Relaxed structures from a DFT study of an O vacancy in amorphous InGaZnO4 (cooled at 270 K/ps)

They can include metastable forms and reference structures, such as a clean host or a free molecule. Learned potentials proposed many of the starting structures, and made any amorphous part.

A periodic cell (Ga24In24O95Zn24, charge +2), relaxed in r2SCAN:
167
Lattice="12.9055 0 0 0 12.9055 0 0 0 12.9055" pbc="T T T"
O 6.116 9.597 0.045
O 8.104 1.51 0.148
In 10.126 7.691 0.207
Ga 4.15 2.754 0.31
O 0.496 0.935 0.401
O 2.948 9.875 0.509
In 3.785 6.258 0.712
Zn 1.38 11.266 0.731
O 10.571 5.651 0.787
In 0.4 6.922 0.785
O 12.591 10.487 0.865
O 5.619 12.263 0.931
O 1.082 4.929 0.999
O 9.35 11.411 1.143
O 7.93 4.221 1.23
O 8.531 8.674 1.316
In 9.556 0.557 1.641
O 10.643 2.454 1.566
O 5.528 2.705 1.627
Zn 9.766 4.239 1.778
O 3.001 2.305 1.922
O 11.639 7.874 1.866
Ga 1.409 1.245 1.971
O 4.622 7.789 2.035
In 6.532 8.649 1.956
Ga 3.141 8.954 2.084
O 1.841 7.649 2.178
O 1.941 12.421 2.203
Ga 6.817 3.688 2.5
O 3.777 5.211 2.537
Zn 12.229 9.646 2.559
In 1.946 4.167 2.726
Zn 9.103 10.118 2.691
Zn 6.423 11.96 2.727
O 8.013 0.175 3.027
O 0.584 2.535 2.986
O 11.172 0.248 3.061
Zn 10.689 6.805 3.182
In 4.653 1.851 3.305
O 7.154 10.228 3.255
O 3.715 10.071 3.394
In 11.553 2.263 3.629
O 6.48 5.119 3.643
O 9.508 5.233 3.559
In 4.715 6.486 3.918
O 6.561 7.603 3.933
O 10.702 10.255 3.865
In 2.928 11.913 3.897
O 4.935 12.765 3.856
O 6.801 2.516 4.031
O 0.681 9.397 3.961
Ga 8.001 6.296 4.183
In 1.282 7.364 4.169
O 9.2 7.787 4.239
O 9.567 2.325 4.421
Ga 8.098 1.181 4.544
O 1.613 5.279 4.476
Ga 11.025 11.999 4.456
O 12.118 7.156 4.632
O 2.392 0.769 4.846
O 4.208 3.135 4.867
O 3.261 7.752 4.945
O 11.72 4.179 5.207
Ga 3.68 9.501 5.236
O 12.786 11.949 5.175
In 6.996 9.175 5.264
In 6.128 4.009 5.529
In 9.601 4.08 5.526
In 10.436 8.726 5.634
Ga 0.515 10.248 5.561
O 12.592 1.844 5.694
Zn 2.984 4.662 5.683
O 5.264 10.295 5.723
Zn 5.559 12.2 5.687
Ga 0.865 0.442 5.811
O 2.341 10.694 5.764
O 9.966 12.773 5.753
O 7.961 5.376 5.877
Ga 11.98 5.882 5.913
O 7.248 0.316 5.995
O 4.686 5.586 5.996
Zn 3.431 1.865 6.126
O 8.702 9.943 6.122
Ga 0.308 3.441 6.515
O 12.098 9.568 6.676
Zn 10.822 1.321 6.799
O 10.53 6.667 6.816
O 2.3 3.301 6.912
O 6.489 7.799 6.929
O 4.664 0.502 7.051
O 0.371 5.256 7.063
In 8.738 11.762 7.141
O 6.598 2.935 7.177
O 9.917 2.946 7.23
O 1.653 0.542 7.504
Zn 8.449 6.46 7.49
Ga 6.508 1.149 7.715
In 4.938 6.656 7.858
O 11.885 0.379 8.09
Ga 3.293 0.062 8.248
O 3.521 8.282 8.168
O 12.846 3.048 8.347
O 8.671 8.099 8.51
Zn 11.433 10.11 8.471
O 7.3 12.498 8.486
Zn 11.216 6.848 8.633
Ga 6.963 8.684 8.569
O 5.881 10.235 8.583
Ga 0.408 1.33 8.701
Zn 3.13 3.536 8.834
O 9.857 11.22 8.786
O 8.27 5.001 8.875
Zn 1.885 7.789 8.88
O 2.978 11.268 8.861
Zn 6.517 3.806 9.009
O 4.687 4.846 9.032
Ga 0.288 4.909 8.992
Ga 4.155 9.825 9.041
In 9.906 3.459 9.214
O 0.383 6.818 9.18
O 3.456 1.543 9.382
O 6.323 1.876 9.468
O 11.159 8.5 9.497
O 11.351 5.062 9.559
O 5.98 7.476 9.632
O 9.783 1.481 9.855
O 1.815 4.452 9.933
Ga 6.737 11.457 9.93
In 11 12.646 9.884
O 12.266 10.993 10.07
In 1.347 11.235 10.237
O 0.77 0.527 10.295
Zn 9.377 8.696 10.266
Ga 4.945 1.186 10.417
O 1.486 9.128 10.384
Zn 12.665 8.229 10.639
O 7.35 9.682 10.616
Ga 8.22 5.544 10.682
O 5.122 12.214 10.653
O 4.276 9.49 10.906
Zn 5.016 5.355 11.002
O 6.75 4.464 11.085
O 9.371 4.084 11.269
Ga 5.858 8.433 11.317
Zn 8.996 0.84 11.428
O 8.922 7.04 11.393
O 7.618 12.245 11.564
O 12.516 3.433 11.845
In 11.207 5.034 11.794
Zn 2.722 8.593 11.796
Ga 1.644 0.847 11.867
In 1.643 4.168 11.991
O 12.034 7.062 12.022
O 10.037 9.591 12.004
O 2.376 12.012 11.986
O 10.787 0.156 12.147
O 5.316 1.693 12.135
O 2.67 2.293 12.077
O 5.178 6.93 12.156
Zn 7.77 3.411 12.416
O 2.165 6.917 12.425
In 4.448 11.111 12.441
O 3.869 4.468 12.479
In 8.153 10.342 12.598
Ga 6.584 0.482 12.778
Zn 11.772 1.92 12.846
Zn 11.071 11.157 12.828

A periodic cell (Ga24In24O95Zn24, charge +2), relaxed in HSE06:
167
Lattice="12.9055 0 0 0 12.9055 0 0 0 12.9055" pbc="T T T"
O 6.13 9.594 0.044
O 8.107 1.488 0.136
In 10.127 7.677 0.21
Ga 4.158 2.762 0.308
O 0.508 0.944 0.399
O 2.962 9.897 0.521
In 3.812 6.261 0.7
Zn 1.38 11.283 0.746
O 10.545 5.645 0.765
In 0.422 6.926 0.781
O 12.589 10.502 0.879
O 5.626 12.256 0.908
O 1.095 4.939 0.985
O 9.332 11.431 1.131
O 7.921 4.197 1.239
O 8.531 8.671 1.315
O 10.628 2.433 1.572
O 5.508 2.723 1.642
In 9.53 0.562 1.667
Zn 9.757 4.242 1.778
O 2.994 2.328 1.936
O 11.643 7.852 1.853
Ga 1.409 1.269 1.97
O 4.633 7.803 2.033
In 6.542 8.649 1.95
Ga 3.147 8.952 2.08
O 1.825 7.677 2.184
O 1.934 12.448 2.212
Ga 6.802 3.699 2.509
O 3.77 5.245 2.529
Zn 12.226 9.626 2.557
In 1.945 4.185 2.711
Zn 9.088 10.132 2.68
Zn 6.408 11.964 2.716
O 7.994 0.186 3.033
O 0.564 2.556 2.967
O 11.144 0.249 3.079
Zn 10.702 6.801 3.199
O 7.137 10.226 3.245
In 4.643 1.865 3.308
O 3.679 10.088 3.389
In 11.55 2.249 3.628
O 9.505 5.226 3.563
O 6.476 5.124 3.655
O 4.915 12.784 3.845
In 4.723 6.497 3.913
O 6.574 7.602 3.928
O 10.684 10.262 3.864
In 2.917 11.927 3.892
O 6.795 2.532 4.034
O 0.661 9.38 3.974
Ga 8.011 6.292 4.195
In 1.287 7.361 4.163
O 9.218 7.769 4.255
O 9.567 2.313 4.435
Ga 8.077 1.196 4.544
O 1.627 5.283 4.456
Ga 11.013 11.996 4.469
O 12.14 7.129 4.627
O 2.375 0.76 4.854
O 4.214 3.127 4.874
O 3.264 7.761 4.922
O 11.709 4.176 5.22
Ga 3.661 9.512 5.218
O 12.773 11.951 5.185
In 6.968 9.174 5.263
In 6.119 4.016 5.532
In 9.603 4.066 5.524
In 10.413 8.738 5.633
Ga 0.496 10.248 5.553
O 12.599 1.849 5.692
Zn 2.985 4.659 5.673
O 5.249 10.301 5.698
Zn 5.545 12.212 5.68
Ga 0.855 0.438 5.822
O 2.321 10.692 5.752
O 9.966 12.756 5.777
O 7.975 5.364 5.878
Ga 11.976 5.878 5.915
O 7.239 0.323 5.989
O 4.686 5.594 5.987
Zn 3.412 1.863 6.125
O 8.672 9.938 6.115
Ga 0.304 3.44 6.525
O 12.072 9.566 6.657
Zn 10.819 1.323 6.799
O 10.543 6.678 6.82
O 2.299 3.311 6.912
O 6.455 7.814 6.921
O 4.657 0.503 7.054
O 0.361 5.251 7.068
In 8.727 11.75 7.137
O 6.585 2.935 7.167
O 9.929 2.958 7.237
O 1.663 0.548 7.503
Zn 8.488 6.435 7.501
Ga 6.501 1.147 7.704
In 4.93 6.664 7.85
O 11.899 0.398 8.091
O 3.518 8.278 8.183
Ga 3.295 0.065 8.257
O 12.867 3.047 8.353
O 8.651 8.086 8.507
Zn 11.428 10.104 8.47
O 7.29 12.485 8.469
Zn 11.248 6.845 8.632
Ga 6.949 8.67 8.559
O 5.881 10.227 8.593
Ga 0.423 1.331 8.704
Zn 3.131 3.55 8.838
O 9.863 11.236 8.765
O 8.29 4.984 8.884
Zn 1.877 7.809 8.9
O 2.99 11.272 8.874
Zn 6.522 3.803 9.002
Ga 0.291 4.902 8.998
O 4.694 4.861 9.021
Ga 4.159 9.82 9.047
In 9.919 3.45 9.219
O 0.385 6.81 9.178
O 3.473 1.543 9.386
O 6.325 1.87 9.453
O 11.154 8.497 9.501
O 11.36 5.048 9.569
O 5.958 7.484 9.627
O 9.8 1.482 9.858
Ga 6.74 11.45 9.924
In 11.005 12.645 9.857
O 1.809 4.448 9.952
O 12.29 11.014 10.023
In 1.355 11.24 10.233
O 0.811 0.529 10.286
Zn 9.367 8.667 10.267
Ga 4.959 1.187 10.417
O 1.476 9.136 10.398
Zn 12.655 8.217 10.643
O 7.35 9.674 10.62
Ga 8.243 5.521 10.687
O 5.142 12.219 10.673
O 4.282 9.496 10.913
Zn 5.04 5.362 11.001
O 6.766 4.459 11.081
O 9.388 4.071 11.27
Ga 5.861 8.436 11.313
Zn 9.02 0.81 11.43
O 8.937 7.019 11.394
O 7.628 12.228 11.551
In 11.212 5.03 11.798
Zn 2.714 8.63 11.814
Ga 1.655 0.838 11.869
O 12.517 3.439 11.869
In 1.642 4.143 11.999
O 12.052 7.044 12.034
O 10.032 9.573 12.021
O 2.371 12.003 11.984
O 10.814 0.131 12.099
O 5.326 1.694 12.136
O 2.673 2.286 12.1
O 5.209 6.929 12.164
Zn 7.78 3.401 12.42
In 4.458 11.106 12.441
O 3.869 4.469 12.476
O 2.195 6.952 12.457
In 8.157 10.33 12.591
Ga 6.59 0.463 12.748
Zn 11.771 1.907 12.849
Zn 11.065 11.153 12.834

A periodic cell (Ga24In24O95Zn24, charge +2), relaxed in r2SCAN:
167
Lattice="12.9055 0 0 0 12.9055 0 0 0 12.9055" pbc="T T T"
O 6.103 9.602 0.144
In 10.213 7.668 0.335
Ga 4.026 2.763 0.391
O 0.444 0.961 0.486
O 2.938 9.858 0.557
In 3.633 6.276 0.841
Zn 1.379 11.258 0.759
O 10.712 5.649 0.937
In 0.385 6.867 0.876
O 12.589 10.48 0.867
O 5.491 12.417 0.939
O 9.297 11.293 1.064
O 8.008 4.005 1.167
O 1.147 4.926 1.187
O 8.511 8.569 1.337
In 9.532 0.453 1.45
O 10.56 2.405 1.542
O 5.498 2.732 1.594
Zn 9.781 4.237 1.791
O 11.688 7.888 1.936
Ga 1.39 1.221 2.043
O 2.974 2.275 1.98
In 6.525 8.654 2.037
O 4.607 7.805 2.096
O 1.891 7.648 2.208
Ga 3.156 9.008 2.191
O 1.914 12.392 2.257
Ga 6.808 3.718 2.435
O 3.765 5.211 2.623
Zn 12.257 9.668 2.569
Zn 6.428 11.987 2.617
Zn 9.094 10.066 2.655
O 7.996 0.238 2.876
O 11.16 0.182 2.948
In 2 4.129 2.952
O 0.583 2.505 3.093
Zn 10.696 6.769 3.194
In 4.719 1.801 3.27
O 7.169 10.276 3.288
In 11.51 2.191 3.526
O 6.512 5.176 3.542
O 9.484 5.221 3.57
O 3.678 10.031 3.586
O 10.695 10.209 3.835
O 4.902 12.725 3.818
O 6.834 2.558 3.976
In 4.698 6.506 3.955
O 6.54 7.659 4.031
O 0.705 9.433 3.973
In 2.888 11.884 3.975
Ga 7.971 6.33 4.188
In 1.311 7.415 4.207
O 9.206 7.785 4.223
Ga 8.082 1.163 4.439
Ga 11.025 11.959 4.359
O 9.602 2.276 4.49
O 1.595 5.366 4.604
O 12.123 7.158 4.627
O 4.183 3.093 4.771
O 2.275 0.693 4.969
O 3.265 7.769 5.113
O 11.698 4.123 5.18
In 7.021 9.266 5.335
O 12.679 11.91 5.276
In 6.053 3.987 5.456
In 9.563 4.111 5.483
O 9.825 12.742 5.529
In 10.468 8.687 5.62
Ga 3.632 9.517 5.585
Ga 0.489 10.231 5.598
Zn 5.534 12.235 5.632
O 12.401 1.695 5.745
O 7.177 0.384 5.89
O 7.911 5.368 5.861
O 4.72 5.57 5.905
Ga 11.986 5.842 5.857
O 5.269 10.349 5.866
O 2.268 10.757 5.886
Ga 0.777 0.386 5.971
Zn 3.306 1.986 6.038
Zn 2.691 5.028 6.176
O 8.786 9.921 6.242
Zn 10.536 1.393 6.4
Ga 0.116 3.32 6.524
O 12.147 9.439 6.702
O 10.519 6.615 6.769
O 2.043 3.207 6.878
O 4.58 0.558 7.003
O 6.608 7.929 6.991
O 0.263 5.161 7.074
In 8.863 11.8 7.131
O 9.841 2.941 7.197
O 6.516 2.97 7.159
Zn 8.446 6.321 7.495
In 4.794 7.031 7.481
Ga 6.42 1.166 7.606
O 1.424 0.463 7.717
O 3.512 8.788 7.79
O 2.971 6.077 7.912
Ga 3.215 0.092 8.161
O 10.615 11.888 8.241
O 7.366 12.57 8.332
O 12.604 2.903 8.354
Zn 11.543 10.215 8.479
Zn 11.214 6.949 8.553
Zn 2.001 7.7 8.63
O 8.715 7.807 8.668
Ga 7.032 8.494 8.835
O 8.305 4.84 8.895
O 6.124 10.21 8.887
Ga 1.242 2.065 9.033
Zn 6.674 3.681 9.016
Zn 3.1 4.547 8.975
Ga 0.137 4.906 8.955
O 3.25 11.403 9.043
Ga 4.317 9.859 9.071
In 10.111 3.353 9.19
O 0.414 6.772 9.154
O 3.113 1.541 9.356
O 6.199 1.721 9.419
O 11.273 5.127 9.535
O 5.594 7.433 9.486
O 11.242 8.602 9.472
O 4.699 4.008 9.75
O 9.993 1.382 9.789
In 11.508 0.025 9.933
O 1.516 3.996 9.9
Ga 6.82 11.68 9.853
O 12.468 11.118 10.049
Ga 4.626 2.17 10.24
O 1.593 9.007 10.246
In 1.548 11.096 10.22
O 0.538 0.914 10.35
Zn 9.514 8.38 10.395
Zn 12.768 8.09 10.588
Ga 8.375 5.323 10.703
O 7.45 8.829 10.845
O 4.28 9.457 10.948
O 8.269 11.625 10.97
O 5.575 12.237 11.126
Zn 9.057 0.48 11.212
O 6.889 4.392 11.212
O 9.487 3.834 11.257
Zn 5.142 5.153 11.343
O 9.394 6.634 11.428
Ga 5.765 8.252 11.362
In 11.118 5.132 11.803
Zn 2.703 8.536 11.793
Ga 1.527 0.821 11.912
O 5.136 1.956 12
O 12.442 3.539 11.956
O 10.119 9.426 12.044
O 2.297 12.015 11.974
O 2.558 2.284 12.101
In 1.538 4.142 12.139
O 12.113 7.065 12.065
O 10.801 0.16 12.248
O 5.135 6.83 12.289
Zn 7.893 3.141 12.374
O 2.101 6.878 12.43
Ga 6.208 0.527 12.476
In 8.157 10.131 12.49
O 3.712 4.476 12.613
In 4.511 11.014 12.551
O 7.934 1.186 12.669
Zn 11.046 11.083 12.824
Zn 11.737 1.964 12.867

A periodic cell (Ga24In24O95Zn24, charge +2), relaxed in HSE06:
167
Lattice="12.9055 0 0 0 12.9055 0 0 0 12.9055" pbc="T T T"
O 6.145 9.6 0.16
In 10.217 7.655 0.332
Ga 4.016 2.76 0.399
O 0.427 0.975 0.487
O 2.964 9.888 0.553
In 3.682 6.271 0.823
Zn 1.376 11.282 0.763
O 10.665 5.644 0.917
In 0.417 6.883 0.868
O 12.594 10.485 0.882
O 5.504 12.402 0.927
O 9.29 11.31 1.055
O 7.985 3.989 1.173
O 1.128 4.934 1.166
O 8.533 8.564 1.348
In 9.506 0.448 1.476
O 10.531 2.378 1.543
O 5.473 2.743 1.616
Zn 9.756 4.235 1.787
O 11.7 7.862 1.922
Ga 1.377 1.258 2.03
O 2.957 2.308 2.002
In 6.552 8.65 2.031
O 4.625 7.817 2.087
O 1.881 7.678 2.217
Ga 3.167 9.002 2.163
O 1.894 12.432 2.256
Ga 6.791 3.728 2.444
O 3.751 5.241 2.614
Zn 12.255 9.645 2.573
Zn 9.092 10.078 2.646
Zn 6.416 11.992 2.621
O 7.98 0.25 2.891
In 1.974 4.164 2.923
O 11.127 0.176 2.972
O 0.552 2.535 3.07
Zn 10.708 6.762 3.203
In 4.7 1.835 3.29
O 7.164 10.273 3.279
In 11.499 2.17 3.513
O 3.655 10.081 3.527
O 6.513 5.183 3.551
O 9.483 5.21 3.573
O 10.69 10.216 3.839
O 4.882 12.76 3.813
In 4.716 6.51 3.942
O 6.834 2.585 3.984
O 6.561 7.661 4.017
O 0.694 9.421 3.989
In 2.874 11.931 3.951
Ga 7.983 6.326 4.199
In 1.313 7.418 4.201
O 9.23 7.763 4.242
Ga 8.058 1.188 4.442
Ga 11.018 11.955 4.386
O 9.606 2.265 4.499
O 1.61 5.377 4.585
O 12.14 7.145 4.628
O 4.21 3.097 4.809
O 2.269 0.709 4.974
O 3.282 7.795 5.069
O 11.695 4.134 5.195
In 7.011 9.27 5.325
O 12.684 11.921 5.285
Ga 3.642 9.556 5.437
In 6.06 4.005 5.474
In 9.573 4.103 5.473
In 10.459 8.697 5.624
Ga 0.49 10.241 5.594
Zn 5.521 12.257 5.63
O 9.844 12.732 5.578
O 12.41 1.711 5.744
O 5.262 10.36 5.808
O 2.278 10.759 5.84
O 7.163 0.408 5.885
O 7.934 5.362 5.865
O 4.736 5.599 5.887
Ga 11.985 5.848 5.867
Ga 0.777 0.401 5.976
Zn 3.305 1.988 6.054
Zn 2.711 5.031 6.152
O 8.771 9.927 6.221
Zn 10.541 1.413 6.395
Ga 0.126 3.334 6.524
O 12.132 9.458 6.684
O 10.54 6.636 6.783
O 2.051 3.227 6.874
O 4.571 0.558 7.021
O 6.555 7.97 6.972
O 0.259 5.169 7.081
In 8.864 11.781 7.148
O 6.502 2.973 7.166
O 9.852 2.961 7.198
Zn 8.506 6.29 7.514
In 4.77 7.056 7.471
Ga 6.415 1.167 7.604
O 1.439 0.48 7.713
O 2.988 6.05 7.902
O 3.487 8.753 7.876
Ga 3.214 0.09 8.183
O 12.626 2.912 8.346
O 10.556 11.845 8.306
O 7.344 12.548 8.311
Zn 11.546 10.201 8.48
Zn 11.265 6.938 8.562
O 8.698 7.821 8.637
Zn 2.007 7.669 8.662
Ga 7.02 8.492 8.799
Zn 3.097 4.506 8.948
O 8.325 4.823 8.905
O 6.111 10.201 8.894
Ga 1.235 2.056 9.044
Zn 6.674 3.674 9.023
Ga 0.143 4.885 8.96
Ga 4.309 9.854 9.09
O 3.243 11.399 9.053
In 10.113 3.347 9.192
O 0.42 6.751 9.175
O 3.109 1.535 9.375
O 6.197 1.707 9.418
O 11.284 5.103 9.543
O 5.619 7.406 9.474
O 11.239 8.589 9.482
O 10.005 1.386 9.788
O 4.694 3.989 9.752
Ga 6.813 11.672 9.846
In 11.498 0.01 9.945
O 1.519 3.988 9.913
O 12.507 11.14 9.978
Ga 4.633 2.16 10.242
In 1.558 11.074 10.232
O 1.583 9.004 10.296
O 0.508 0.94 10.357
Zn 9.499 8.364 10.38
Zn 12.761 8.084 10.602
Ga 8.392 5.304 10.708
O 7.455 8.825 10.838
O 4.309 9.439 10.963
O 8.246 11.62 10.975
O 5.571 12.225 11.126
Zn 9.058 0.466 11.207
O 6.903 4.374 11.197
O 9.5 3.828 11.264
Zn 5.151 5.12 11.345
Ga 5.782 8.208 11.315
O 9.398 6.626 11.417
In 11.122 5.129 11.809
Zn 2.711 8.567 11.82
Ga 1.499 0.819 11.909
O 5.119 1.942 12.008
O 12.436 3.544 11.975
O 2.249 12.019 11.965
O 2.538 2.27 12.141
In 1.528 4.112 12.146
O 12.128 7.041 12.079
O 10.117 9.412 12.057
O 10.819 0.131 12.197
O 5.181 6.806 12.286
Zn 7.902 3.134 12.377
Ga 6.204 0.519 12.467
O 2.144 6.909 12.472
In 8.168 10.119 12.477
O 3.702 4.467 12.612
In 4.572 10.977 12.561
O 7.927 1.176 12.661
Zn 11.046 11.077 12.84
Zn 11.714 1.954 12.857

A periodic cell (Ga24In24O95Zn24, charge +2), relaxed in r2SCAN:
167
Lattice="12.9055 0 0 0 12.9055 0 0 0 12.9055" pbc="T T T"
O 6.082 9.687 0.218
Ga 3.977 2.804 0.377
In 10.202 7.714 0.382
O 0.418 0.978 0.532
O 2.93 9.896 0.633
Zn 1.392 11.248 0.838
In 3.629 6.305 0.86
In 0.363 6.928 0.884
O 12.58 10.53 0.927
O 10.752 5.699 0.985
O 5.496 12.501 0.955
O 7.915 4.103 1.083
O 9.299 11.373 1.118
O 1.09 4.97 1.195
O 8.492 8.651 1.372
In 9.525 0.54 1.48
O 10.511 2.491 1.531
O 5.441 2.776 1.591
Zn 9.682 4.319 1.718
O 2.933 2.304 1.965
O 11.675 7.933 1.976
Ga 1.359 1.24 2.094
O 4.616 7.837 2.108
In 6.516 8.742 2.12
Ga 3.148 9.031 2.25
O 1.871 7.681 2.26
O 1.911 12.422 2.314
Ga 6.745 3.8 2.379
Zn 12.255 9.699 2.618
Zn 6.431 12.045 2.626
O 3.689 5.252 2.657
Zn 9.098 10.125 2.703
O 7.987 0.301 2.885
O 11.143 0.335 3.005
In 1.92 4.179 2.955
O 0.574 2.53 3.131
Zn 10.685 6.737 3.19
In 4.658 1.858 3.267
O 7.185 10.351 3.353
In 11.464 2.401 3.51
O 6.445 5.253 3.485
O 9.346 5.284 3.482
O 3.714 10.055 3.63
O 4.931 12.787 3.834
O 6.806 2.64 3.934
In 4.683 6.558 3.938
O 10.705 10.292 3.863
O 0.7 9.467 4.017
In 2.939 11.913 4.002
Ga 7.929 6.384 4.143
O 6.522 7.724 4.089
O 9.193 7.837 4.226
In 1.291 7.45 4.251
Ga 8.01 1.255 4.427
Ga 11.06 12.049 4.367
O 9.558 2.283 4.574
O 1.521 5.383 4.661
O 12.101 7.184 4.673
O 4.178 3.142 4.8
O 11.541 4.239 4.773
O 2.375 0.769 4.986
O 3.26 7.799 5.108
O 12.746 11.988 5.228
In 6.058 4.022 5.439
In 7.076 9.273 5.421
In 9.54 4.179 5.458
In 10.524 8.69 5.585
Ga 0.513 10.302 5.622
Zn 5.604 12.218 5.611
Ga 3.639 9.537 5.688
O 9.975 12.751 5.675
O 7.853 5.374 5.8
Ga 11.973 5.731 5.769
Ga 0.853 0.434 5.928
O 7.216 0.398 5.885
O 12.554 1.832 5.862
O 4.758 5.626 5.887
O 5.314 10.349 5.896
O 2.295 10.829 5.899
Zn 3.446 1.991 6.124
Zn 2.787 5.09 6.093
Zn 10.593 1.493 6.359
O 8.841 9.882 6.356
O 10.447 6.548 6.708
O 12.159 9.504 6.705
Ga 0.377 3.227 6.814
O 4.626 0.517 7.018
O 2.289 3.304 7.035
O 6.501 2.958 7.131
O 0.095 5.01 7.099
O 6.705 7.896 7.099
O 10.2 3.123 7.17
In 8.911 11.804 7.183
In 4.768 7.079 7.442
Zn 8.381 6.253 7.461
Ga 6.446 1.166 7.614
O 1.506 0.344 7.69
O 3.504 8.852 7.674
O 2.946 6.114 7.854
Ga 3.309 12.839 8.162
O 7.394 12.594 8.349
O 10.559 11.792 8.412
Zn 11.161 6.91 8.467
Zn 11.547 10.161 8.496
O 12.898 2.843 8.607
Zn 1.983 7.723 8.562
Zn 3.014 4.432 8.801
O 8.351 4.665 8.766
O 0.278 6.935 8.925
O 6.162 10.235 8.923
Zn 6.644 3.679 9.024
Ga 0.158 5.037 9.049
Ga 6.963 8.458 8.973
Ga 1.284 1.678 9.088
O 8.384 7.251 9.121
Ga 4.376 9.689 9.145
O 3.285 11.291 9.091
In 10.089 3.367 9.212
O 3.134 1.392 9.391
O 6.186 1.73 9.423
O 11.034 8.552 9.418
O 5.28 7.745 9.46
O 11.281 5.147 9.559
O 4.615 3.994 9.7
O 10.044 1.385 9.797
Ga 6.815 11.718 9.88
O 1.582 4.54 10.073
O 12.462 10.967 10.123
In 11.435 12.787 10.076
Ga 4.602 2.181 10.232
O 1.602 8.975 10.221
In 1.556 11.091 10.267
O 0.584 0.612 10.423
Ga 8.363 5.553 10.46
Zn 12.691 8.133 10.503
Zn 9.465 8.37 10.511
O 7.4 8.876 10.921
O 6.864 4.601 11.025
O 8.255 11.701 11.024
O 4.254 9.55 11.075
O 5.575 12.301 11.15
Zn 9.019 0.592 11.222
O 9.425 3.949 11.197
Zn 5.06 5.193 11.285
O 9.384 6.653 11.549
Ga 5.732 8.407 11.598
In 11.07 5.171 11.82
Zn 2.682 8.565 11.811
Ga 1.546 0.809 12.008
O 5.111 2.019 11.995
O 12.404 3.567 11.965
O 12.111 7.122 12.041
O 2.343 12.015 12.046
O 2.506 2.33 12.059
In 1.505 4.237 12.139
O 10.103 9.485 12.098
Zn 7.841 3.327 12.243
O 10.791 0.183 12.265
O 5.098 6.867 12.281
Ga 6.212 0.61 12.48
O 2.089 6.944 12.501
O 7.912 1.33 12.645
O 3.7 4.521 12.623
In 8.158 10.224 12.55
In 4.446 11.133 12.593
Zn 11.731 2.015 12.884
Zn 11.04 11.122 12.895
